Relaxed point defects in Sc3SbTe3 (I4132)

Each is one defect in a periodic cell, named by the atoms that it adds and removes. Nearby atoms may have rearranged, and its site needn't be the most stable one. Unless it was free, the lattice is the bulk crystal's, which may come from another functional.

One interstitial H atom (HSb8Sc24Te24), relaxed in r2SCAN+rVV10 with the lattice free:
57
Lattice="-11.6902 0.03 0.0015 0.0301 -11.6902 -0.0015 -0.0015 0.0015 11.6905" pbc="T T T"
Te -4.378 -10.213 1.446
Te -7.288 -7.313 1.447
Sb -10.217 -10.191 1.456
Sc -7.294 -10.232 1.521
Sc -1.457 -10.239 1.479
Sc -10.208 -7.256 1.477
Sc -4.372 -7.289 1.493
Sb -1.446 -7.304 1.458
Te -4.374 -4.374 1.461
Sc -1.451 -4.367 1.454
Te -10.22 -4.348 1.461
Te -7.299 -1.453 1.468
Te -1.452 -1.457 1.457
Sc -10.225 -1.441 1.458
Sc -10.224 -10.185 4.391
Te -7.288 -10.214 4.384
Te -1.45 -10.228 4.388
Te -10.215 -7.274 4.389
Te -4.373 -7.299 4.384
Sc -1.445 -7.312 4.394
Sc -10.214 -4.363 4.386
Te -7.302 -4.376 4.38
Sc -4.386 -4.372 4.374
Sb -1.455 -4.381 4.384
Sc -7.289 -1.46 4.379
Te -4.378 -1.451 4.38
Sb -10.223 -1.429 4.386
Sc -1.467 -1.45 4.384
Sc -7.306 -10.22 7.247
Te -10.217 -10.195 7.302
Te -4.387 -10.214 7.322
Te -7.287 -7.304 7.322
Sc -4.363 -7.298 7.275
Te -1.448 -7.3 7.307
Sc -7.313 -4.383 7.289
Sb -4.378 -4.372 7.31
Sc -1.441 -4.377 7.314
Te -10.222 -4.348 7.312
Sb -7.295 -1.453 7.314
Te -1.452 -1.456 7.309
Sc -10.235 -1.431 7.313
Sc -4.36 -1.444 7.293
Sb -7.345 -10.27 10.229
Sc -4.313 -10.253 10.228
Te -1.446 -10.235 10.229
Sc -10.288 -10.116 10.213
H -5.993 -8.918 10.226
Sb -4.357 -7.282 10.229
Sc -1.428 -7.306 10.216
Te -10.221 -7.222 10.233
Sc -7.329 -7.237 10.23
Te -7.311 -4.371 10.229
Sc -4.382 -4.353 10.243
Te -1.465 -4.389 10.229
Sc -7.222 -1.522 10.247
Te -4.328 -1.455 10.227
Te -10.143 -1.347 10.231

One interstitial Ni atom (NiSb12Sc36Te36), relaxed in r2SCAN+rVV10 with the lattice free:
85
Lattice="0 -11.6917 0.009 0 -0.009 11.6983 -17.5352 17.5241 17.534" pbc="T T T"
Sb -1.443 -7.32 1.488
Te -1.444 -1.473 1.455
Sc -1.458 1.434 1.461
Te -1.444 -10.232 4.39
Sc -1.455 -7.316 4.406
Sb -1.443 -4.384 4.357
Te -4.369 -1.474 4.387
Sc -1.458 -1.447 4.374
Sc -4.436 4.299 7.223
Te -1.439 -7.325 7.326
Sb -4.385 -4.384 7.297
Sc -1.375 -4.336 7.26
Sb -7.293 -1.477 7.307
Sc -4.355 -1.46 7.309
Te -1.441 -1.438 7.296
Te -4.378 1.431 7.303
Ni -2.96 -5.857 8.771
Te -1.439 -4.389 10.217
Te -10.221 -1.47 10.231
Sc -7.307 -1.475 10.244
Te -4.378 -1.452 10.231
Sc -4.355 1.438 10.225
Te -1.441 1.416 10.238
Sb -7.293 1.455 10.227
Te -10.224 4.369 10.231
Sc -7.322 4.391 10.224
Sb -4.385 4.362 10.237
Te -7.334 7.302 10.221
Sc -1.375 -7.378 10.283
Sc -4.436 -4.321 10.311
Sc -1.455 -4.398 13.136
Te -4.369 1.453 13.146
Sb -13.133 4.372 13.15
Te -7.292 4.369 13.146
Sc -13.132 7.307 13.137
Sc -10.213 10.204 13.135
Sc -4.38 -7.319 13.168
Te -4.375 -4.396 13.182
Te -7.294 -1.471 13.154
Sc -13.134 1.436 13.151
Sb -10.208 1.448 13.152
Sc -7.277 1.45 13.164
Sc -10.201 4.383 13.151
Te -10.213 7.294 13.151
Te -13.132 10.216 13.15
Te -4.375 -7.326 16.059
Te -7.292 -4.4 16.086
Sc -4.38 -4.404 16.073
Sb -10.208 -1.479 16.08
Sc -7.277 -1.48 16.068
Te -13.132 1.445 16.073
Te -7.294 1.441 16.078
Sc -10.213 1.457 16.089
Te -16.053 4.363 16.071
Sc -13.132 4.355 16.086
Te -10.213 4.367 16.072
Sb -13.133 7.289 16.074
Sc -10.201 7.278 16.072
Te -16.034 10.206 16.082
Sc -13.134 10.225 16.073
Te -10.221 1.439 19.002
Sc -7.307 1.444 18.989
Te -13.138 4.367 18.999
Te -7.334 4.36 19.002
Sb -16.059 7.285 19.002
Sc -13.128 7.288 19.011
Te -10.224 7.292 18.992
Sc -7.322 7.27 18.999
Sc -16.038 10.219 19.006
Te -13.134 10.211 18.996
Sc -10.227 10.211 19.007
Te -16.066 13.131 18.985
Sc -16.057 16.041 18.974
Te -13.134 1.441 21.925
Sc -10.227 1.441 21.914
Sb -16.059 4.367 21.92
Sc -13.128 4.365 21.911
Sc -16.057 7.303 21.938
Te -13.138 7.285 21.923
Te -16.066 10.213 21.928
Sc -16.038 13.125 21.906
Te -16.034 13.138 24.831
Sc -16.062 4.371 24.855
Te -16.053 7.289 24.851
Sc -16.062 7.272 27.765

One interstitial F atom (FSb12Sc36Te36), relaxed in r2SCAN+rVV10 with the lattice free:
85
Lattice="0 -11.7208 0 -0.0127 0 11.7133 -17.5226 17.5812 -17.551" pbc="T T T"
Sc -16.056 4.401 -16.068
Te -16.085 13.215 -16.085
Sb -16.048 7.347 -15.978
Te -16.205 10.408 -13.282
Sc -16.067 13.262 -13.163
Sb -16.052 4.475 -13.121
Te -13.144 13.116 -13.134
Sc -15.822 7.5 -12.956
F -14.61 8.536 -11.684
Sc -13.398 7.5 -10.412
Te -10.371 7.354 -10.251
Sc -13.153 1.541 -10.205
Sb -10.207 1.492 -10.216
Sc -10.23 4.437 -10.242
Sb -13.169 4.475 -10.247
Te -16.077 13.116 -10.234
Sc -16.09 16.015 -10.167
Te -13.016 10.408 -10.086
Te -16.394 7.078 -10.022
Sb -13.173 7.347 -7.39
Te -7.311 -4.372 -7.318
Sb -10.21 -1.447 -7.281
Te -13.136 1.494 -7.283
Sc -10.223 1.503 -7.277
Te -7.304 1.469 -7.29
Sc -13.165 4.401 -7.3
Te -10.236 4.418 -7.324
Sc -10.238 7.332 -7.344
Te -16.079 10.227 -7.321
Sc -16.093 7.283 -7.213
Sc -13.156 10.288 -7.235
Te -16.073 16.075 -7.242
Sb -4.393 -4.407 -4.381
Sb -7.307 -1.468 -4.366
Sc -4.374 -1.463 -4.371
Te -10.221 1.447 -4.361
Sc -7.302 1.473 -4.376
Te -4.384 1.459 -4.352
Te -13.16 4.355 -4.413
Te -7.315 4.387 -4.37
Sc -4.396 4.375 -4.389
Sc -13.14 7.283 -4.441
Te -10.213 7.328 -4.438
Sc -7.323 7.308 -4.393
Sc -10.245 10.244 -4.354
Sc -16.077 10.288 -4.42
Te -13.154 10.227 -4.334
Te -12.839 7.078 -1.632
Te -1.478 -4.414 -1.456
Sc -13.143 4.294 -1.488
Sb -4.392 4.392 -1.451
Te -7.314 7.319 -1.465
Sc -4.396 -4.387 -1.441
Te -10.213 -1.48 -1.431
Sc -7.302 -1.485 -1.428
Te -4.383 -1.473 -1.447
Sc -10.247 1.44 -1.44
Sc -4.375 1.448 -1.424
Sb -7.305 1.454 -1.436
Te -1.485 1.467 -1.379
Te -10.21 4.332 -1.444
Sc -7.324 4.397 -1.446
Sc -1.46 -10.25 1.526
Sb -1.488 -7.307 1.464
Te -4.394 -4.392 1.473
Sc -1.475 -4.358 1.46
Sc -10.177 -1.466 1.492
Te -7.271 -1.442 1.492
Te -1.462 -1.443 1.507
Sc -7.294 1.484 1.506
Te -4.387 1.488 1.501
Te -7.321 4.409 1.471
Sc -4.413 4.405 1.49
Te -1.327 -10.227 4.434
Sc -1.534 -7.326 4.404
Sc -4.416 -4.377 4.391
Sb -1.491 -4.368 4.399
Sc -7.298 -1.455 4.406
Te -4.39 -1.451 4.425
Sc -1.469 -1.424 4.425
Te -4.44 4.419 4.405
Te -1.497 -7.34 7.327
Sc -1.464 -4.42 7.337
Te -1.501 -1.528 7.341
Sc -1.465 -7.337 10.25

One interstitial B atom (BSb12Sc36Te36), relaxed in r2SCAN+rVV10 with the lattice free:
85
Lattice="0.0424 -11.6816 0.0367 0.0362 -0.0367 11.6784 -17.4364 -17.5139 17.5183" pbc="T T T"
Sc -1.42 -10.245 1.49
Te -1.442 -1.469 1.46
Te -4.337 -13.168 4.424
Sc -1.412 -13.146 4.418
Te -1.405 -10.237 4.407
Te -4.343 -7.329 4.399
Sc -1.424 -7.327 4.409
Sb -1.438 -4.396 4.387
Sb -7.228 -13.198 7.349
Sc -4.299 -13.168 7.348
Sc -7.261 -10.263 7.322
Te -4.338 -10.263 7.328
Te -7.243 -7.363 7.321
Sc -4.336 -7.357 7.304
Te -1.409 -7.329 7.307
Sb -4.322 -4.418 7.317
Sc -1.403 -4.402 7.32
Te -1.429 -1.481 7.303
Sc -7.187 -16.131 7.364
Te -1.433 -10.265 10.242
Sc -7.278 -7.331 10.245
Sb -4.364 -7.34 10.24
Sc -1.479 -7.332 10.212
Te -1.42 -4.411 10.229
Te -10.135 -19.016 10.274
Te -7.201 -16.106 10.296
Sc -7.232 -13.205 10.28
Te -4.318 -13.177 10.272
Sb -7.262 -10.27 10.252
Sc -4.338 -10.276 10.251
Sc -4.338 -4.405 10.251
Sc -10.187 -13.178 13.059
Sc -1.413 -4.408 13.134
Sb -10.135 -21.916 13.197
Sc -10.117 -18.965 13.187
Sb -13.051 -18.916 13.162
Te -7.279 -13.189 13.203
Sc -7.24 -10.265 13.18
Te -4.321 -10.27 13.173
Sc -4.359 -7.352 13.172
Te -7.258 -7.345 13.171
Sb -1.433 -7.349 13.151
Te -4.329 -4.428 13.162
Te -10.153 -16.063 13.295
Sc -13.284 -24.576 15.81
Sb -13.117 -15.931 16.004
Sb -10.268 -13.123 16.039
Te -13.079 -21.792 16.052
Sc -10.159 -21.833 16.147
Te -10.111 -18.971 16.116
Te -15.928 -18.912 16.053
Sc -13.011 -18.925 16.107
Te -7.228 -16.149 16.118
Sc -7.188 -13.259 16.119
Te -7.295 -10.34 16.09
Sc -4.344 -4.449 16.065
Sc -10.145 -16.06 16.317
B -11.933 -14.31 17.129
Te -13.014 -13.154 18.812
Sc -12.862 -16.087 18.938
Sc -16.031 -24.814 18.963
Te -15.954 -21.905 18.967
Sc -15.959 -18.973 18.962
Te -13.036 -18.998 18.986
Sb -15.923 -16.046 18.954
Sc -10.101 -13.387 18.973
Te -10.14 -10.385 18.998
Te -10.001 -16.299 19.216
Te -13.032 -16.064 21.849
Sc -15.921 -27.732 21.914
Te -15.91 -24.819 21.861
Sc -15.943 -21.909 21.885
Te -13.023 -21.904 21.876
Sb -15.949 -18.979 21.889
Sc -13.01 -18.985 21.896
Te -10.125 -13.223 21.883
Sc -10.148 -10.29 21.891
Te -13.025 -24.804 24.669
Sc -13.011 -16.039 24.712
Te -15.899 -27.741 24.835
Te -15.931 -21.893 24.807
Sc -13.025 -21.874 24.782
Sc -15.958 -18.972 24.817
Te -16.034 -24.811 27.723
Sc -16.009 -27.726 27.757

One interstitial N atom (NSb12Sc36Te36), relaxed in r2SCAN+rVV10 with the lattice free:
85
Lattice="-0.0208 -11.7038 -0.0139 0.0196 0.0139 11.705 -17.5037 17.5454 17.549" pbc="T T T"
Sb -1.421 -7.341 1.487
Sc -1.446 -4.397 1.471
Te -1.449 -1.505 1.466
Te -1.311 -10.225 4.34
Te -4.366 -7.291 4.405
Sc -1.435 -7.325 4.416
Sc -4.38 -4.369 4.393
Sb -1.444 -4.374 4.405
Te -4.354 -1.445 4.395
Sc -1.426 -1.435 4.378
Sc -4.365 -7.296 7.313
Te -1.451 -7.284 7.339
Sc -7.339 -4.363 7.33
Sb -4.369 -4.36 7.329
Sc -1.424 -4.361 7.343
Sb -7.256 -1.425 7.324
Sc -4.325 -1.423 7.314
Te -1.421 -1.438 7.299
Sc -7.27 1.509 7.31
Te -4.35 1.495 7.316
Te -7.264 4.424 7.345
Te -4.354 -1.44 10.239
Sc -10.217 1.496 10.235
Sb -7.28 1.492 10.247
Sc -4.343 1.477 10.234
Te -1.457 1.486 10.233
Sb -4.365 -7.291 10.256
Sc -1.417 -7.305 10.251
Te -7.276 -4.357 10.253
Sc -4.356 -4.354 10.265
Te -1.436 -4.385 10.256
Te -10.185 -1.423 10.256
Sc -7.274 -1.444 10.264
Te -10.18 4.406 10.268
Sc -7.282 4.431 10.264
Sc -4.359 -7.292 13.196
Te -4.352 -4.385 13.181
Sc -10.201 -1.446 13.171
Te -7.283 -1.424 13.177
Sc -13.155 1.482 13.177
Sb -10.227 1.499 13.181
Sc -7.326 1.499 13.188
Te -4.451 1.481 13.172
Sc -1.635 1.474 13.189
Sb -13.11 4.415 13.171
Sc -10.177 4.441 13.193
Te -7.266 4.416 13.185
Te -10.165 7.35 13.237
Sc -13.099 7.355 13.209
Te -13.095 10.276 13.198
Te -7.273 -4.343 16.117
Sb -10.19 -1.42 16.1
Sc -7.253 -1.425 16.092
Te -13.12 1.509 16.093
Sc -10.201 1.52 16.125
Te -7.28 1.496 16.101
Sc -13.125 4.422 16.111
Te -10.202 4.429 16.113
Sc -10.181 7.347 16.148
Sc -13.123 10.29 16.119
Sb -13.126 7.362 16.165
Te -16.027 10.212 16.216
Sb -16.376 6.927 18.616
Sc -10.171 -1.426 19.038
Te -10.154 1.521 19.031
Te -13.141 4.543 19.027
Te -10.192 7.384 19.047
Te -12.998 10.459 19.008
Te -16.035 13.005 19.049
Sc -15.994 15.813 19.012
Sc -13.304 7.547 19.185
Sc -15.882 9.963 19.211
N -15.158 8.143 19.836
Sc -15.803 7.465 21.667
Sc -13.082 4.432 21.924
Sb -16.009 4.452 21.9
Te -13.099 1.511 21.96
Sc -16.001 13.206 21.952
Te -12.891 7.32 22.057
Te -16.052 10.344 22.119
Te -15.982 7.339 24.706
Sc -16.026 4.423 24.844
Te -16.017 13.217 24.882
Sc -16.013 7.358 27.51
Te -16.017 4.403 27.738

One interstitial Zn atom (Sb12Sc36Te36Zn), relaxed in r2SCAN+rVV10 with the lattice free:
85
Lattice="0 -11.6988 0.0107 0 -0.0106 11.6842 -17.5582 17.5323 17.5102" pbc="T T T"
Sb -1.443 -7.317 1.464
Te -1.447 -1.469 1.452
Sc -1.462 1.446 1.457
Te -1.447 -10.239 4.391
Te -4.376 -7.319 4.384
Sc -1.465 -7.325 4.395
Sb -1.443 -4.391 4.379
Te -4.364 -1.47 4.377
Sc -1.462 -1.456 4.376
Te -1.454 -7.308 7.313
Sb -4.419 -4.394 7.299
Sc -1.552 -4.396 7.318
Sb -7.298 -1.473 7.301
Sc -4.367 -1.452 7.302
Te -1.448 -1.471 7.3
Sc -7.298 1.464 7.286
Te -4.376 1.454 7.293
Te -7.306 4.375 7.291
Sc -4.391 4.361 7.279
Te -1.448 -10.248 10.228
Sc -1.552 -7.323 10.21
Te -7.306 -4.395 10.226
Sc -4.391 -4.381 10.237
Te -1.454 -4.411 10.214
Te -10.232 -1.467 10.24
Sc -7.298 -1.484 10.23
Te -4.376 -1.474 10.223
Sc -4.367 1.432 10.215
Sb -7.298 1.453 10.216
Sc -7.336 4.392 10.213
Sb -4.419 4.374 10.217
Sc -13.02 1.544 13.03
Te -4.376 -4.4 13.143
Sc -1.465 -4.394 13.132
Sc -10.176 -1.465 13.143
Te -7.284 -1.472 13.142
Sb -10.178 1.467 13.127
Sc -7.253 1.457 13.145
Te -4.364 1.45 13.14
Sb -13.152 4.402 13.126
Sc -10.198 4.41 13.129
Te -7.299 4.382 13.141
Te -10.245 7.322 13.137
Sc -4.388 -7.324 13.163
Sc -4.388 -4.406 16.049
Te -7.299 -4.412 16.06
Sb -10.178 -1.497 16.074
Sc -7.253 -1.488 16.055
Sc -10.176 1.435 16.058
Te -7.284 1.441 16.058
Te -10.245 4.346 16.053
Sc -13.162 4.374 16.062
Sb -13.152 7.266 16.064
Sc -10.198 7.258 16.061
Te -13.159 13.119 16.056
Te -16.141 10.103 16.172
Sc -13.02 10.124 16.16
Te -16.083 13.131 18.9
Sc -10.216 -1.49 19.022
Te -10.232 1.436 18.961
Te -13.165 4.357 18.966
Sb -16.077 7.299 18.969
Sc -13.138 7.277 19.006
Te -10.233 7.284 18.984
Sc -7.336 7.276 18.977
Te -13.144 10.206 19.021
Sc -16.093 16.061 18.964
Sc -16.068 10.237 19.092
Sc -16.068 13.12 21.772
Sc -10.216 1.449 21.863
Te -13.144 1.452 21.853
Sb -16.077 4.358 21.905
Sc -13.138 4.381 21.868
Te -10.233 4.374 21.89
Sc -16.093 7.296 21.9
Te -13.165 7.3 21.908
Te -16.083 10.225 21.964
Te -16.141 13.253 24.692
Sc -16.097 4.477 24.836
Sc -13.162 7.283 24.812
Te -16.086 7.354 24.828
Te -13.159 10.237 24.808
Zn -14.947 11.673 26.274
Sc -16.097 7.17 27.722
Te -16.086 15.992 27.72

One interstitial Cl atom (ClSb12Sc36Te36), relaxed in r2SCAN+rVV10 with the lattice free:
85
Lattice="0.0531 -11.7147 -0.0503 0.0525 0.0502 11.7156 -17.4122 -17.4169 17.4192" pbc="T T T"
Te -4.277 -13.155 4.309
Te -1.385 -10.21 4.325
Sc -1.408 -7.296 4.3
Sb -1.432 -4.355 4.252
Sc -1.417 -1.42 4.36
Sb -4.322 -16.057 7.189
Sb -7.195 -13.135 7.23
Sc -4.254 -13.117 7.228
Sc -7.17 -10.193 7.244
Sc -4.33 -7.276 7.229
Te -1.423 -7.289 7.227
Sc -1.464 -4.375 7.203
Te -4.254 -10.194 7.261
Te -7.244 -7.278 7.256
Te -1.402 -1.465 7.277
Sc -10.116 -21.883 10.131
Te -10.111 -18.965 10.137
Sc -7.202 -18.956 10.129
Te -7.202 -16.038 10.124
Sc -4.279 -16.016 10.133
Te -4.282 -13.098 10.147
Sc -1.358 -7.179 10.145
Te -1.413 -4.27 10.129
Te -10.127 -13.093 10.169
Sc -7.204 -13.122 10.172
Sb -7.208 -10.179 10.176
Sc -4.273 -10.171 10.174
Te -1.377 -10.061 10.196
Sb -4.31 -7.23 10.169
Sb -13.025 -18.92 13.033
Te -4.265 -16.022 13.038
Sb -10.124 -21.871 13.072
Sc -10.095 -18.94 13.073
Te -10.125 -16.013 13.071
Te -13.029 -13.053 13.11
Sc -10.105 -13.089 13.088
Te -7.184 -13.084 13.081
Te -1.375 -13.052 13.122
Sc -7.218 -10.162 13.101
Te -4.283 -10.143 13.086
Sc -1.373 -10.132 13.119
Te -7.224 -7.243 13.101
Sc -4.31 -7.226 13.107
Sb -1.362 -7.197 13.084
Sc -1.396 -4.255 13.056
Sc -13.26 -21.856 13.323
Sc -13.315 -19.165 15.975
Te -10.248 -18.938 15.974
Sb -13.042 -16.069 15.979
Sc -10.094 -16.039 15.987
Te -7.165 -16.03 15.998
Sc -4.255 -16.015 15.96
Sc -12.973 -13.136 16.019
Sb -10.031 -13.097 16.019
Sc -7.129 -13.111 15.999
Te -6.963 -10.185 16.029
Sc -9.811 -10.107 16.037
Te -4.273 -7.223 16.025
Te -12.508 -22.015 16.225
Te -15.941 -21.719 18.626
Sb -15.896 -27.569 18.837
Sc -15.872 -24.661 18.781
Te -13.062 -18.894 18.887
Sc -13.018 -15.972 18.91
Te -10.099 -16.005 18.917
Sc -7.195 -16.024 18.917
Te -12.999 -13.063 18.937
Sc -15.972 -18.791 18.955
Sc -10.077 -13.079 18.965
Te -10.001 -10.157 18.982
Sc -15.854 -21.783 21.474
Te -15.9 -24.714 21.669
Sc -15.87 -27.63 21.781
Sc -12.988 -18.899 21.807
Te -13.006 -15.968 21.834
Sb -15.914 -18.868 21.889
Te -12.967 -21.802 21.974
Te -16.057 -22.043 24.224
Te -15.904 -16.077 24.737
Sc -13.003 -15.927 24.762
Sc -15.904 -19.141 24.992
Cl -14.987 -20.874 26.759
Sc -15.847 -27.317 27.565
Te -15.817 -24.466 27.584
Te -16.174 -18.344 27.833

One interstitial O atom (OSb12Sc36Te36), relaxed in r2SCAN+rVV10 with the lattice free:
85
Lattice="0.0212 -11.6948 -0.0166 -0.0195 0.0166 11.6976 -17.4953 -17.5352 -17.542" pbc="T T T"
Sb -16.005 -16.121 -16.04
Sc -15.836 -19.099 -15.82
O -15.146 -19.791 -13.961
Sc -15.911 -21.642 -13.313
Sc -13.247 -19.191 -13.297
Sc -15.96 -27.443 -13.166
Te -16.025 -24.645 -13.199
Te -13.122 -16.221 -13.165
Sb -16.426 -18.558 -12.717
Te -16.027 -21.897 -10.359
Sc -13.111 -21.966 -10.258
Sb -13.126 -19.036 -10.311
Te -16.035 -16.084 -10.19
Sc -13.118 -16.095 -10.245
Te -13.124 -13.185 -10.24
Sc -16.019 -19.04 -9.915
Sc -13.079 -19.024 -7.358
Te -10.167 -19.019 -7.37
Te -16.037 -24.856 -7.331
Sc -13.131 -24.849 -7.337
Te -13.101 -21.94 -7.342
Sc -16.046 -16.069 -7.289
Sb -13.113 -16.089 -7.314
Sc -10.176 -16.11 -7.337
Sb -10.234 -13.172 -7.327
Sc -7.34 -13.176 -7.338
Sc -10.202 -10.236 -7.315
Te -15.996 -18.995 -7.12
Te -16.061 -21.963 -4.52
Te -12.949 -18.979 -4.479
Sc -16.019 -24.85 -4.415
Sc -13.091 -16.076 -4.376
Te -10.185 -16.079 -4.41
Sc -7.282 -16.103 -4.414
Te -13.122 -13.161 -4.398
Sc -10.212 -13.165 -4.385
Sb -7.281 -13.169 -4.401
Sc -4.352 -13.151 -4.387
Te -10.193 -10.247 -4.401
Sc -7.278 -10.233 -4.413
Te -7.282 -7.322 -4.405
Te -13.042 -22.078 -1.461
Te -10.235 -19.036 -1.491
Sc -7.318 -19.007 -1.503
Te -7.271 -16.097 -1.496
Te -10.184 -13.179 -1.476
Sc -7.273 -13.183 -1.464
Te -4.349 -13.168 -1.474
Sc -4.333 -10.255 -1.473
Sc -10.184 -10.246 -1.483
Sb -7.263 -10.248 -1.477
Sb -4.378 -7.319 -1.482
Sc -4.373 -4.386 -1.469
Sc -10.191 -19.003 1.413
Te -10.22 -16.087 1.442
Sc -10.219 -13.179 1.428
Te -7.301 -13.162 1.448
Te -4.355 -10.234 1.45
Te -7.297 -7.322 1.434
Sc -4.384 -7.31 1.449
Sb -1.445 -7.301 1.441
Te -4.373 -4.386 1.441
Sc -1.452 -4.362 1.422
Sb -10.213 -10.241 1.452
Sc -7.275 -10.241 1.46
Sc -1.436 -10.232 1.461
Te -1.313 -1.455 1.477
Sc -1.698 -13.164 4.317
Te -7.29 -16.081 4.361
Te -4.486 -13.145 4.366
Te -7.307 -10.238 4.37
Te -1.418 -10.195 4.377
Te -4.371 -7.294 4.366
Sc -1.458 -7.29 4.376
Sc -4.393 -4.386 4.353
Sb -1.422 -4.352 4.353
Te -1.46 -13.144 7.274
Te -4.377 -10.223 7.301
Sc -4.382 -7.311 7.283
Te -1.459 -7.286 7.289
Sb -4.39 -4.373 7.289
Sc -1.455 -4.366 7.295
Te -1.444 -10.222 10.238
Sc -1.459 -7.301 10.2
Te -1.472 -4.377 10.205

One interstitial C atom (CSb12Sc36Te36), relaxed in r2SCAN+rVV10 with the lattice free:
85
Lattice="-0.0412 -11.6946 -0.0362 -0.0596 0.036 11.6927 -17.3706 17.4264 -17.3954" pbc="T T T"
Sc -15.931 10.09 -15.914
Te -15.942 12.997 -15.917
Sb -15.929 7.157 -15.845
Te -13.08 1.479 -13.08
Sb -16.01 15.634 -13.076
Te -15.944 9.933 -13.002
Sc -15.93 12.737 -13.001
Sc -15.689 6.843 -12.774
C -14.673 4.984 -11.743
Sb -13.158 4.283 -10.244
Sc -13.129 7.247 -10.205
Te -10.185 7.269 -10.183
Sc -16.109 4.526 -10.119
Te -13.071 10.152 -10.14
Sc -13.08 13.002 -10.147
Te -15.965 13.174 -10.105
Te -16.064 7.447 -9.973
Te -10.295 4.338 -7.394
Sc -7.293 -1.506 -7.29
Sc -10.209 1.424 -7.279
Te -7.291 1.418 -7.275
Sb -13.099 7.26 -7.253
Sc -10.168 7.257 -7.27
Te -7.254 7.263 -7.26
Sb -10.179 10.187 -7.253
Sc -13.203 4.34 -7.228
Sc -13.114 10.193 -7.214
Te -13.084 13.112 -7.233
Te -16.036 16.008 -7.171
Sc -16.028 7.246 -7.102
Te -16.015 10.168 -7.126
Sb -4.379 -4.424 -4.363
Sb -7.309 -1.493 -4.356
Te -10.211 1.43 -4.369
Sc -7.289 1.443 -4.364
Sc -15.963 4.289 -4.355
Te -13.068 4.338 -4.371
Te -7.279 4.354 -4.353
Te -10.165 7.272 -4.361
Sc -4.393 -1.484 -4.347
Te -4.371 1.426 -4.33
Sc -4.356 4.334 -4.343
Sc -13.079 7.279 -4.312
Sc -7.268 7.261 -4.34
Te -13.085 10.201 -4.312
Sc -10.188 10.199 -4.315
Te -7.31 -4.409 -1.453
Sc -10.243 1.444 -1.454
Te -10.186 4.362 -1.476
Sc -13.12 4.534 -1.495
Sc -1.482 -7.332 -1.436
Sc -4.394 -4.403 -1.425
Te -1.477 -4.412 -1.425
Te -10.214 -1.47 -1.44
Sc -7.301 -1.498 -1.421
Te -4.384 -1.495 -1.424
Sb -7.297 1.437 -1.426
Sc -4.366 1.42 -1.403
Te -1.461 1.441 -1.37
Sc -7.291 4.374 -1.434
Sb -4.368 4.355 -1.406
Te -12.915 7.452 -1.436
Sc -10.166 4.404 1.394
Sb -1.497 -7.349 1.5
Te -4.404 -4.415 1.485
Sc -1.483 -4.42 1.489
Te -7.333 -1.473 1.494
Sc -7.296 1.442 1.505
Te -4.381 1.436 1.52
Sb -10.242 1.464 1.479
Te -7.301 4.371 1.496
Sc -4.379 4.357 1.533
Sc -10.206 10.213 1.505
Te -1.411 -1.497 1.564
Sc -1.449 1.412 1.553
Te -1.363 -10.289 4.425
Sc -1.494 -7.381 4.435
Sc -4.437 -4.417 4.397
Sb -1.503 -4.426 4.422
Te -4.453 -1.483 4.415
Te -4.381 4.355 4.44
Sc -1.589 -1.456 4.476
Te -1.54 -7.301 7.347
Sc -1.496 -4.389 7.35
Te -1.572 -1.458 7.364
